Relaxed structures from a DFT study of interstitial H in amorphous In-Ga-Zn oxide (In:Ga:Zn = 3:2:1)

They can include metastable forms and reference structures, such as a clean host or a free molecule. Learned potentials proposed many of the starting structures, and made any amorphous part.

A periodic cell (Ga24HIn36O102Zn12, charge +1), relaxed in r2SCAN:
175
Lattice="13.0773 0 0 0 13.0773 0 0 0 13.0773" pbc="T T T"
In 1.544 0.657 -0.001
O 7.278 1.151 0.026
O 5.154 7.141 0.216
In 1.069 3.954 0.27
In 10.606 9.401 0.533
O 0.823 10.521 0.559
Ga 11.767 1.336 0.692
In 8.713 12.794 0.828
In 8.943 5.153 0.945
O 12.641 8.206 0.921
O 2.964 4.818 1.033
O 3.103 9.066 1.039
O 2.765 12.451 1.192
O 1.901 2.248 1.312
O 7.628 11.126 1.33
O 13.052 0.219 1.48
O 4.899 1.461 1.485
Zn 7.789 8.458 1.499
Ga 1.289 8.82 1.605
In 6.79 2.451 1.67
Ga 4.623 8.214 1.668
O 5.408 4.084 1.875
O 10.91 10.904 2.047
O 11.318 2.478 2.08
O 0.265 4.64 2.088
O 10.468 5.858 2.131
In 12.417 6.502 2.218
O 7.823 6.584 2.205
O 6.102 9.173 2.213
In 3.599 2.941 2.322
O 8.478 3.592 2.311
In 12.906 11.379 2.282
Zn 4.238 12.888 2.337
O 9.579 8.64 2.426
O 1.435 7.114 2.494
O 9.023 0.645 2.605
Ga 2.68 5.777 2.61
In 6.067 5.787 2.82
Zn 1.292 0.878 2.917
Ga 9.675 2.322 2.876
O 4.259 6.841 2.904
Ga 12.576 3.383 3.142
Ga 6.763 10.808 3.081
O 0.765 9.708 3.165
O 5.812 12.419 3.296
Ga 10.004 10.107 3.493
O 3.159 1.024 3.571
O 6.684 2.194 3.825
In 9.536 6.856 3.772
O 2.974 4.352 3.857
O 0.606 2.261 4.012
H 3.162 8.474 4.027
O 8.52 11.068 3.971
O 0.663 12.299 4.095
O 11.812 7.04 4.22
O 3.522 9.356 4.2
Zn 9.229 12.954 4.388
Ga 6.252 0.601 4.595
O 11.661 3.957 4.581
Zn 12.801 8.694 4.604
Zn 1.937 10.626 4.606
O 9.43 2.236 4.689
O 6.272 5.011 4.673
In 7.87 3.69 4.875
O 11.17 9.784 4.865
O 6.213 10.309 4.919
Zn 1.786 3.353 5.082
O 9.205 5.348 5.224
Ga 3.262 0.502 5.308
O 8.733 8.206 5.359
O 10.886 12.999 5.361
Ga 4.868 9.259 5.507
Ga 12.713 12.779 5.529
O 5.674 7.594 5.734
O 7.655 13.027 5.678
In 4.702 5.686 5.762
O 2.94 11.862 5.81
O 4.952 0.939 5.856
In 11.073 2.339 5.929
In 11.829 5.543 5.855
O 1.038 9.422 5.887
O 2.891 6.492 6.012
Zn 7.707 10.915 5.957
O 2.466 1.812 6.409
Ga 7.326 7.871 6.498
O 12.755 1.276 6.563
In 10.29 8.96 6.599
O 0.91 3.828 6.775
O 0.224 6.616 6.792
Zn 2.353 8.14 6.8
O 8.03 3.292 6.98
O 3.902 9.457 7.121
O 9.32 10.827 7.11
O 12.665 11.714 7.058
Zn 1.722 5.471 7.239
O 10.968 3.947 7.263
O 4.928 4.261 7.296
O 10.751 6.944 7.265
In 7.944 1.121 7.385
In 9.331 5.288 7.429
Ga 0.469 10.145 7.514
Ga 3.512 11.416 7.525
O 10.016 1.252 7.642
In 4.203 2.14 7.567
Ga 0.934 2.157 7.56
O 7.133 9.319 7.648
In 10.751 12.355 7.619
O 7.619 6.47 7.697
O 11.882 9.259 8.015
Ga 12.508 7.439 8.234
O 5.26 11.352 8.195
O 6.101 1.63 8.299
Zn 6.668 3.594 8.252
O 1.199 8.505 8.378
O 3.653 0.162 8.538
O 1.912 11.077 8.541
O 2.476 5.91 8.915
O 7.679 12.694 8.912
In 5.42 9.389 8.961
Ga 5.615 12.957 9.009
In 8.384 10.645 9.105
In 10.339 2.737 9.154
In 4.353 5.112 9.221
O 0.893 1.433 9.267
O 3.611 3.107 9.307
Ga 6.996 6.589 9.421
O 5.292 7.267 9.426
O 9.65 4.824 9.516
O 10.445 11.575 9.57
O 6.475 4.779 9.721
O 9.539 8.98 9.765
O 12.542 6.644 9.919
Zn 11.275 9.807 9.905
In 2.046 12.824 9.914
O 12.13 3.409 10.033
O 8.391 2.517 10.072
In 1.991 9.354 10.081
O 11.027 0.983 10.375
O 6.884 9.98 10.44
O 4.027 9.392 10.606
Ga 12.694 1.753 10.72
In 1.573 5.612 10.71
O 5.826 0.188 10.785
O 12.999 9.57 10.8
In 7.793 0.786 10.91
In 11.355 5.133 10.911
O 7.971 6.713 10.939
Ga 3.303 2.687 11.034
In 8.159 4.408 11.086
O 3.914 5.519 11.279
Ga 9.055 8.126 11.297
O 2.07 11.12 11.321
Ga 10.538 12.484 11.31
O 1.792 3.642 11.411
O 0.307 12.926 11.447
O 3.003 0.874 11.533
O 1.919 7.637 11.463
In 4.176 7.556 11.498
O 8.631 12.119 11.735
In 12.83 7.707 11.902
Ga 0.14 11.07 11.971
O 4.753 2.86 12.13
O 10.711 7.828 12.139
O 11.319 10.992 12.213
O 9.913 4.595 12.288
O 13.075 5.566 12.262
In 6.98 10.708 12.373
In 5.049 0.735 12.6
O 12.897 2.209 12.589
O 8.462 9.092 12.812
O 7.161 4.511 12.934
In 5 4.8 12.948
O 10.422 0.466 12.988
In 3.234 10.853 13.017
O 5.154 11.613 12.951

A periodic cell (Ga24HIn36O102Zn12, charge +1), relaxed in HSE06:
175
Lattice="13.0773 0 0 0 13.0773 0 0 0 13.0773" pbc="T T T"
In 1.542 0.653 0
O 7.259 1.171 0.041
O 5.145 7.161 0.182
In 1.059 3.948 0.262
In 10.602 9.409 0.53
O 0.813 10.52 0.563
Ga 11.77 1.329 0.696
In 8.69 12.831 0.824
In 8.938 5.151 0.943
O 12.658 8.184 0.911
O 2.957 4.814 1.021
O 3.105 9.083 1.04
O 2.774 12.456 1.172
O 1.89 2.247 1.295
O 7.618 11.164 1.317
O 13.055 0.209 1.479
O 4.885 1.47 1.492
Zn 7.785 8.43 1.503
Ga 4.632 8.218 1.637
Ga 1.291 8.811 1.602
In 6.768 2.45 1.686
O 5.407 4.09 1.861
O 0.212 4.637 2.044
O 11.313 2.465 2.085
O 10.452 5.873 2.128
O 10.939 10.857 2.054
In 12.406 6.503 2.215
O 7.801 6.561 2.224
O 6.102 9.189 2.185
In 3.577 2.955 2.287
O 8.478 3.562 2.253
In 12.915 11.372 2.28
O 9.568 8.626 2.43
Zn 4.223 12.906 2.354
O 1.433 7.104 2.487
O 9.047 0.633 2.608
Ga 2.688 5.781 2.592
In 6.053 5.769 2.847
Zn 1.274 0.88 2.924
Ga 9.665 2.317 2.868
O 4.27 6.845 2.869
Ga 12.558 3.395 3.134
Ga 6.765 10.814 3.068
O 0.775 9.707 3.158
O 5.805 12.418 3.305
Ga 10.004 10.085 3.49
O 3.138 1.017 3.578
O 6.72 2.183 3.826
O 2.943 4.339 3.81
In 9.533 6.843 3.776
O 0.596 2.28 3.991
H 3.199 8.472 4.012
O 8.528 11.06 3.955
O 0.634 12.292 4.1
O 11.817 7.03 4.215
O 3.53 9.353 4.224
Zn 9.234 12.946 4.385
Ga 6.253 0.6 4.597
O 11.683 3.977 4.594
Zn 12.804 8.7 4.59
Zn 1.94 10.619 4.618
O 9.447 2.266 4.68
O 6.23 4.966 4.681
In 7.86 3.681 4.902
O 11.164 9.768 4.864
O 6.23 10.297 4.909
Zn 1.783 3.345 5.071
O 9.161 5.348 5.219
Ga 3.264 0.501 5.312
O 8.751 8.202 5.373
O 10.869 12.987 5.389
Ga 4.886 9.261 5.514
Ga 12.691 12.773 5.535
O 5.702 7.598 5.739
O 7.657 13.032 5.676
O 4.95 0.956 5.843
In 4.749 5.708 5.836
O 2.944 11.866 5.82
In 11.07 2.357 5.933
In 11.853 5.552 5.86
O 1.03 9.424 5.896
Zn 7.726 10.918 5.934
O 2.931 6.484 6.054
O 2.475 1.8 6.423
O 12.75 1.287 6.536
Ga 7.347 7.881 6.511
In 10.303 8.962 6.597
O 0.939 3.816 6.781
O 0.234 6.605 6.813
Zn 2.359 8.148 6.802
O 8.027 3.268 6.985
O 3.915 9.46 7.117
O 9.319 10.816 7.115
O 12.65 11.718 7.068
O 10.763 6.944 7.243
O 10.966 3.957 7.251
O 4.933 4.256 7.326
Zn 1.736 5.464 7.257
In 7.944 1.106 7.386
In 9.347 5.297 7.422
Ga 0.465 10.15 7.519
Ga 3.507 11.41 7.534
Ga 0.932 2.143 7.551
In 4.2 2.127 7.582
In 10.737 12.351 7.621
O 10.012 1.251 7.652
O 7.638 6.469 7.694
O 7.13 9.313 7.668
O 11.882 9.256 8.017
Ga 12.515 7.444 8.239
O 5.244 11.349 8.22
O 6.101 1.613 8.281
Zn 6.67 3.573 8.266
O 1.199 8.513 8.385
O 3.651 0.157 8.55
O 1.906 11.082 8.545
O 2.487 5.872 8.943
O 7.671 12.696 8.915
In 5.427 9.392 8.972
Ga 5.611 12.954 9.018
In 8.378 10.648 9.105
In 10.325 2.724 9.161
In 4.364 5.091 9.245
O 0.886 1.419 9.259
O 3.649 3.089 9.33
Ga 7.002 6.587 9.411
O 5.307 7.266 9.423
O 9.657 4.807 9.499
O 10.429 11.585 9.566
O 6.489 4.782 9.719
O 9.529 9.004 9.779
O 12.511 6.657 9.92
Zn 11.269 9.822 9.91
In 2.05 12.824 9.922
O 12.11 3.385 10.029
O 8.399 2.523 10.106
In 1.98 9.354 10.087
O 11.022 0.974 10.388
O 6.879 10.013 10.446
O 4.012 9.366 10.571
Ga 12.689 1.736 10.716
In 1.596 5.614 10.733
O 5.815 0.247 10.781
O 13 9.569 10.811
In 7.777 0.799 10.912
In 11.367 5.117 10.887
O 7.995 6.726 10.909
Ga 3.305 2.683 11.051
In 8.176 4.434 11.079
O 3.931 5.52 11.284
Ga 9.056 8.141 11.303
O 2.079 11.111 11.325
Ga 10.524 12.485 11.317
O 1.802 3.648 11.419
O 0.325 12.917 11.449
O 2.998 0.875 11.54
O 1.916 7.633 11.455
In 4.175 7.553 11.473
O 8.617 12.152 11.741
In 12.822 7.699 11.893
Ga 0.14 11.067 11.976
O 10.716 7.876 12.144
O 4.739 2.862 12.159
O 0.003 5.56 12.228
O 11.317 10.997 12.204
O 9.916 4.657 12.274
In 6.988 10.716 12.379
In 5.043 0.737 12.608
O 12.892 2.196 12.583
O 8.453 9.095 12.819
O 7.166 4.566 12.905
In 5.019 4.806 12.941
O 5.151 11.617 12.909
O 10.421 0.457 13.005
In 3.237 10.861 13.018

A periodic cell (Ga24HIn36O102Zn12, net moment 1 μB), relaxed in r2SCAN:
175
Lattice="13.0773 0 0 0 13.0773 0 0 0 13.0773" pbc="T T T"
O 7.249 1.063 0.053
In 1.051 3.918 0.272
O 5.303 6.708 0.461
In 10.56 9.363 0.543
O 0.901 10.497 0.555
Ga 11.776 1.273 0.684
O 3.028 12.529 0.822
In 8.704 12.745 0.845
In 8.94 5.115 0.903
O 12.568 8.223 0.915
O 2.904 4.81 1.024
O 3.183 8.928 1.045
O 1.879 2.198 1.3
O 0.016 0.154 1.44
O 7.692 11.032 1.371
O 4.877 1.365 1.532
Zn 7.702 8.449 1.527
Ga 1.255 8.796 1.554
In 6.769 2.404 1.653
O 5.377 4.002 1.788
O 10.906 10.878 2.047
O 11.321 2.408 2.073
O 0.215 4.609 2.069
O 10.448 5.823 2.12
O 7.841 6.564 2.132
In 12.378 6.484 2.202
In 3.589 2.922 2.277
O 8.478 3.549 2.266
In 12.897 11.333 2.285
O 1.377 7.081 2.387
O 9.539 8.636 2.443
O 6.06 9.189 2.377
Zn 4.202 12.802 2.388
In 5.934 5.894 2.461
O 9.028 0.609 2.609
Ga 2.636 5.762 2.601
Ga 4.305 8.616 2.583
Zn 1.248 0.881 2.91
Ga 9.663 2.294 2.86
H 3.581 11.391 3.039
Ga 12.545 3.363 3.134
O 4.153 6.815 3.092
O 0.791 9.676 3.139
Ga 6.804 10.824 3.141
O 5.925 12.485 3.235
Ga 10.009 10.088 3.508
O 3.113 0.983 3.555
In 9.474 6.84 3.737
O 6.663 2.21 3.815
O 2.926 4.311 3.823
O 0.561 2.238 4.021
O 8.55 11.069 4.016
O 3.642 9.442 4.094
O 0.644 12.279 4.072
O 11.812 7.034 4.205
O 6.272 5.121 4.391
Zn 9.218 12.967 4.411
Zn 2.031 10.578 4.545
Ga 6.266 0.621 4.604
O 11.64 3.949 4.569
Zn 12.83 8.674 4.595
O 9.398 2.252 4.668
In 7.814 3.755 4.777
O 11.2 9.774 4.861
O 6.207 10.435 4.992
Zn 1.766 3.342 5.066
O 9.201 5.344 5.186
Ga 3.241 0.484 5.306
O 8.729 8.222 5.364
O 10.887 12.997 5.357
In 4.725 5.74 5.549
Ga 4.871 9.325 5.51
Ga 12.713 12.748 5.521
O 5.689 7.66 5.686
O 7.657 13.056 5.704
O 4.934 0.939 5.832
In 11.841 5.537 5.832
O 2.895 11.864 5.838
In 11.049 2.313 5.9
O 1.068 9.426 5.863
Zn 7.74 10.935 5.997
O 2.92 6.439 6.06
O 2.447 1.822 6.379
Ga 7.308 7.914 6.513
O 12.732 1.249 6.563
In 10.313 8.927 6.583
Zn 2.368 8.117 6.737
O 0.874 3.82 6.758
O 0.243 6.616 6.764
O 7.981 3.317 6.911
O 3.86 9.473 7.073
O 9.351 10.804 7.114
O 12.663 11.686 7.052
O 10.964 3.91 7.241
O 4.888 4.328 7.19
Zn 1.73 5.439 7.233
O 10.772 6.91 7.247
In 7.9 1.151 7.425
In 9.33 5.249 7.378
Ga 0.912 2.148 7.536
In 4.185 2.193 7.532
Ga 0.495 10.121 7.509
Ga 3.481 11.361 7.533
O 9.98 1.226 7.631
In 10.756 12.345 7.621
O 7.68 6.484 7.655
O 7.096 9.363 7.67
O 11.91 9.228 8.002
Zn 6.575 3.681 8.117
Ga 12.532 7.41 8.223
O 6.061 1.656 8.303
O 1.243 8.483 8.381
O 3.639 0.201 8.471
O 1.894 11.043 8.547
O 5.068 11.251 8.509
O 2.378 5.928 8.94
O 7.578 12.652 8.899
Ga 5.544 12.965 9.032
In 10.336 2.691 9.138
O 5.311 7.226 9.09
In 5.405 9.302 9.127
In 8.367 10.616 9.087
O 0.886 1.411 9.239
In 4.317 5.264 9.164
O 3.617 3.208 9.263
Ga 6.986 6.565 9.356
O 9.645 4.774 9.471
O 10.433 11.547 9.566
O 6.447 4.766 9.679
O 9.55 8.957 9.757
O 12.515 6.637 9.913
Zn 11.285 9.78 9.888
In 2.026 12.777 9.857
O 12.13 3.367 9.999
O 8.407 2.441 10.07
In 2.04 9.217 10.131
O 11.038 0.935 10.361
O 6.946 9.868 10.469
Ga 12.695 1.717 10.689
O 5.75 0.236 10.803
In 1.606 5.58 10.769
O 13.007 9.51 10.793
In 11.355 5.094 10.861
O 7.941 6.68 10.889
O 4.038 9.143 10.949
In 7.723 0.765 10.961
Ga 3.3 2.657 10.951
In 8.163 4.368 11.017
O 3.89 5.615 11.28
Ga 9.016 8.093 11.269
O 2.097 11.041 11.264
Ga 10.538 12.442 11.308
O 2.955 0.86 11.414
O 1.798 3.599 11.417
O 0.308 12.849 11.409
O 1.817 7.601 11.648
O 8.626 12.086 11.728
In 12.739 7.658 11.904
Ga 0.167 11.006 11.957
O 4.7 2.754 12.121
O 10.651 7.781 12.145
O 9.915 4.587 12.239
O 13.043 5.51 12.245
O 11.333 10.943 12.214
In 3.905 7.498 12.255
In 7.051 10.631 12.383
O 12.891 2.149 12.563
In 4.922 0.604 12.65
In 5.075 4.675 12.81
O 8.441 9.018 12.826
O 7.213 4.34 12.876
In 3.354 10.714 12.881
O 5.255 11.493 12.896
O 10.421 0.41 12.991
In 1.541 0.641 13.001

A periodic cell (Ga24HIn36O102Zn12, net moment 1 μB), relaxed in HSE06:
175
Lattice="13.0773 0 0 0 13.0773 0 0 0 13.0773" pbc="T T T"
O 7.25 1.147 0.03
O 5.143 7.137 0.153
In 1.054 3.932 0.266
In 10.59 9.387 0.527
O 0.809 10.498 0.552
Ga 11.76 1.313 0.685
In 8.686 12.805 0.81
In 8.921 5.141 0.928
O 12.632 8.18 0.909
O 2.951 4.792 1.028
O 3.102 9.077 1.077
O 2.751 12.426 1.188
O 1.885 2.225 1.294
O 7.613 11.14 1.316
O 13.043 0.195 1.468
O 4.873 1.445 1.482
Zn 7.757 8.427 1.499
Ga 4.621 8.159 1.617
Ga 1.284 8.782 1.616
In 6.763 2.408 1.692
O 5.406 4.051 1.85
O 0.185 4.603 2.036
O 10.92 10.859 2.042
O 11.297 2.435 2.082
O 10.435 5.855 2.117
In 12.389 6.478 2.196
O 7.793 6.557 2.208
O 6.056 9.188 2.189
In 3.57 2.943 2.287
O 8.456 3.559 2.258
In 12.902 11.353 2.258
Zn 4.209 12.898 2.348
O 1.404 7.06 2.444
O 9.548 8.622 2.425
O 8.992 0.637 2.591
Ga 2.691 5.777 2.602
In 6.064 5.726 2.833
O 4.286 6.797 2.849
Zn 1.268 0.864 2.914
Ga 9.648 2.31 2.857
Ga 12.544 3.366 3.132
Ga 6.793 10.809 3.063
O 0.745 9.689 3.152
O 5.776 12.381 3.317
H 4.074 10.003 3.437
Ga 10.007 10.076 3.483
O 3.132 1.012 3.577
O 6.693 2.161 3.832
O 2.94 4.33 3.819
In 9.519 6.83 3.763
O 8.541 11.068 3.95
O 0.591 2.26 3.991
O 0.618 12.28 4.08
O 11.803 7.006 4.205
O 3.59 9.592 4.157
Zn 9.224 12.958 4.375
Ga 6.23 0.577 4.602
O 11.663 3.946 4.588
Zn 12.799 8.67 4.577
Zn 1.899 10.635 4.612
O 9.433 2.238 4.671
O 6.234 4.957 4.683
In 7.853 3.663 4.897
O 11.159 9.745 4.86
O 6.27 10.255 4.895
Zn 1.765 3.348 5.071
O 9.164 5.329 5.212
Ga 3.233 0.51 5.316
O 8.734 8.184 5.361
O 10.864 12.98 5.373
Ga 4.876 9.271 5.498
Ga 12.687 12.759 5.523
O 5.664 7.595 5.722
O 7.644 13.017 5.673
In 11.829 5.532 5.848
In 4.718 5.689 5.799
O 4.929 0.921 5.851
In 11.059 2.333 5.928
O 1.03 9.408 5.878
Zn 7.736 10.912 5.929
O 2.843 11.908 5.86
O 2.903 6.443 6.067
O 2.464 1.824 6.421
O 12.744 1.265 6.535
Ga 7.317 7.869 6.486
In 10.289 8.937 6.588
O 0.89 3.807 6.772
O 0.211 6.592 6.799
Zn 2.337 8.118 6.771
O 8.018 3.251 6.978
O 12.64 11.693 7.048
O 3.876 9.459 7.068
O 9.317 10.797 7.111
O 10.947 3.934 7.246
O 10.745 6.927 7.243
O 4.917 4.241 7.308
Zn 1.702 5.442 7.265
In 7.936 1.092 7.385
In 9.329 5.283 7.415
Ga 0.914 2.137 7.549
Ga 0.458 10.129 7.505
Ga 3.474 11.409 7.528
O 10.005 1.23 7.645
In 4.189 2.117 7.583
In 10.734 12.333 7.612
O 7.614 6.456 7.672
O 7.114 9.297 7.653
O 11.873 9.239 8.006
Zn 6.65 3.566 8.243
Ga 12.502 7.427 8.233
O 5.219 11.336 8.191
O 6.089 1.599 8.277
O 1.19 8.493 8.368
O 1.884 11.063 8.547
O 3.635 0.148 8.555
O 2.461 5.854 8.942
In 5.414 9.381 8.95
O 7.655 12.674 8.903
Ga 5.597 12.935 9.005
In 8.37 10.63 9.098
In 10.316 2.714 9.151
In 4.345 5.082 9.225
O 0.874 1.409 9.255
O 3.63 3.079 9.325
Ga 6.985 6.572 9.392
O 5.287 7.25 9.402
O 9.643 4.797 9.491
O 10.422 11.569 9.558
O 6.473 4.768 9.704
O 9.519 8.987 9.773
O 12.499 6.646 9.916
Zn 11.26 9.803 9.899
In 2.033 12.809 9.923
O 12.099 3.377 10.024
O 8.39 2.504 10.095
In 1.965 9.337 10.076
O 11.014 0.961 10.38
O 6.862 10 10.426
O 3.999 9.355 10.538
Ga 12.678 1.729 10.712
In 1.592 5.6 10.744
O 5.806 0.219 10.77
O 12.988 9.552 10.801
In 7.768 0.778 10.902
In 11.355 5.11 10.885
O 7.976 6.712 10.891
Ga 3.295 2.669 11.046
In 8.161 4.417 11.065
O 3.916 5.503 11.271
Ga 9.041 8.121 11.296
O 2.07 11.095 11.32
Ga 10.518 12.468 11.307
O 1.791 3.629 11.421
In 4.173 7.541 11.446
O 0.313 12.902 11.445
O 2.988 0.859 11.538
O 1.911 7.626 11.455
O 8.608 12.128 11.731
In 12.812 7.688 11.895
Ga 0.131 11.049 11.97
O 4.734 2.844 12.146
O 10.698 7.848 12.136
O 13.072 5.548 12.231
O 11.307 10.981 12.198
O 9.903 4.629 12.265
In 6.965 10.693 12.367
In 5.035 0.719 12.596
O 12.881 2.184 12.578
O 8.429 9.077 12.809
O 7.154 4.559 12.889
In 5.008 4.788 12.932
O 5.136 11.602 12.909
O 10.411 0.442 12.994
In 3.222 10.837 13.019
In 1.535 0.631 13.074

A periodic cell (Ga24HIn36O102Zn12, charge -1), relaxed in r2SCAN:
175
Lattice="13.0773 0 0 0 13.0773 0 0 0 13.0773" pbc="T T T"
O 7.261 1.039 0.083
In 1.052 3.929 0.268
O 5.315 6.702 0.435
In 10.574 9.365 0.543
O 0.943 10.507 0.547
Ga 11.772 1.269 0.677
O 3.079 12.641 0.685
In 8.947 5.107 0.908
O 12.585 8.227 0.905
In 8.705 12.715 0.86
O 2.904 4.814 1.005
O 3.189 8.912 1.068
O 1.857 2.215 1.303
O 0.021 0.153 1.413
O 7.69 11.003 1.385
Zn 7.715 8.471 1.547
O 4.881 1.344 1.578
Ga 1.268 8.787 1.562
In 6.745 2.376 1.669
O 5.373 3.995 1.782
O 10.916 10.88 2.046
O 11.308 2.413 2.058
O 0.198 4.621 2.054
O 10.458 5.818 2.128
O 7.858 6.57 2.129
O 8.472 3.527 2.25
In 12.383 6.503 2.214
In 3.591 2.894 2.284
In 12.914 11.343 2.288
In 5.956 5.881 2.435
O 1.387 7.072 2.394
O 9.559 8.633 2.45
O 6.059 9.173 2.402
Zn 4.063 12.73 2.487
O 9.065 0.572 2.621
Ga 2.649 5.752 2.589
Ga 4.306 8.598 2.626
Zn 1.224 0.898 2.92
Ga 9.653 2.274 2.85
H 3.069 11.464 3.035
Ga 12.515 3.386 3.123
O 4.178 6.774 3.073
O 0.771 9.668 3.125
Ga 6.784 10.822 3.16
O 5.884 12.451 3.263
Ga 10.018 10.093 3.51
O 3.079 1.082 3.597
In 9.488 6.834 3.746
O 6.688 2.182 3.829
O 2.926 4.314 3.818
O 0.519 2.264 4.018
O 8.549 11.054 4.028
O 0.58 12.335 4.056
O 11.826 7.053 4.215
O 3.64 9.252 4.198
O 6.272 5.092 4.366
Zn 2.185 10.632 4.396
Zn 9.204 12.953 4.432
Ga 6.252 0.592 4.599
O 11.606 3.979 4.556
Zn 12.86 8.71 4.6
O 9.401 2.247 4.661
In 7.81 3.739 4.786
O 11.211 9.79 4.865
Zn 1.766 3.332 5.045
O 6.211 10.398 5.013
O 9.17 5.343 5.19
Ga 3.235 0.501 5.318
O 8.753 8.215 5.371
O 10.858 12.987 5.401
In 4.728 5.722 5.517
Ga 4.899 9.265 5.548
Ga 12.691 12.755 5.528
O 5.73 7.61 5.722
O 7.644 13.04 5.723
O 4.934 0.959 5.838
In 11.89 5.538 5.838
O 1.119 9.498 5.821
In 11.039 2.325 5.897
O 2.9 11.884 5.859
Zn 7.738 10.916 6.011
O 2.947 6.447 6.065
O 2.441 1.846 6.396
O 12.721 1.271 6.55
Ga 7.343 7.896 6.529
In 10.333 8.93 6.581
O 0.859 3.85 6.733
O 0.279 6.649 6.741
Zn 2.373 8.151 6.663
O 7.99 3.302 6.919
O 3.898 9.461 7.12
O 9.354 10.799 7.129
O 12.668 11.714 7.073
O 10.985 3.915 7.241
O 4.905 4.325 7.178
Zn 1.752 5.451 7.221
O 10.804 6.907 7.238
In 7.887 1.134 7.44
In 9.359 5.247 7.371
Ga 0.897 2.175 7.523
In 4.192 2.197 7.538
Ga 0.525 10.148 7.471
Ga 3.508 11.367 7.53
O 9.968 1.234 7.642
In 10.749 12.35 7.632
O 7.732 6.487 7.682
O 7.11 9.358 7.667
O 11.931 9.243 7.982
Zn 6.585 3.683 8.12
Ga 12.572 7.433 8.212
O 6.064 1.661 8.333
O 1.256 8.499 8.35
O 3.65 0.214 8.48
O 1.913 11.051 8.539
O 5.095 11.268 8.509
O 2.38 5.935 8.935
O 7.58 12.657 8.937
In 4.328 5.282 9.144
O 5.34 7.211 9.059
In 5.399 9.294 9.101
In 8.365 10.613 9.099
Ga 5.535 12.975 9.073
O 0.867 1.418 9.214
In 10.319 2.681 9.154
O 3.627 3.234 9.257
Ga 7.007 6.559 9.366
O 9.648 4.764 9.471
O 10.434 11.542 9.575
O 6.46 4.762 9.683
O 9.563 8.953 9.755
In 2.018 12.783 9.837
O 12.522 6.648 9.898
Zn 11.298 9.779 9.868
O 12.121 3.363 9.993
O 8.405 2.432 10.111
In 2.052 9.222 10.106
O 11.029 0.929 10.362
O 6.95 9.838 10.464
Ga 12.689 1.71 10.671
In 11.364 5.099 10.85
In 1.629 5.59 10.773
O 13.013 9.511 10.781
O 5.729 0.224 10.853
Ga 3.31 2.67 10.94
O 7.959 6.678 10.899
O 4.044 9.101 10.87
In 7.702 0.762 11.009
In 8.169 4.367 11.027
O 3.898 5.62 11.266
Ga 9.028 8.096 11.271
O 2.106 11.03 11.256
Ga 10.534 12.434 11.316
O 2.919 0.893 11.352
O 1.801 3.609 11.413
O 0.301 12.846 11.378
O 1.827 7.61 11.647
O 8.623 12.066 11.739
In 12.75 7.663 11.894
Ga 0.185 11.008 11.944
O 4.687 2.739 12.138
O 10.664 7.784 12.144
O 9.928 4.596 12.239
O 13.047 5.517 12.23
In 3.925 7.513 12.238
O 11.353 10.946 12.224
In 7.037 10.605 12.385
O 12.878 2.153 12.546
In 4.856 0.556 12.704
In 5.064 4.665 12.807
O 8.455 9.015 12.83
O 7.214 4.354 12.877
In 3.291 10.734 12.95
O 5.234 11.412 12.901
O 10.412 0.405 12.992
In 1.527 0.684 12.963
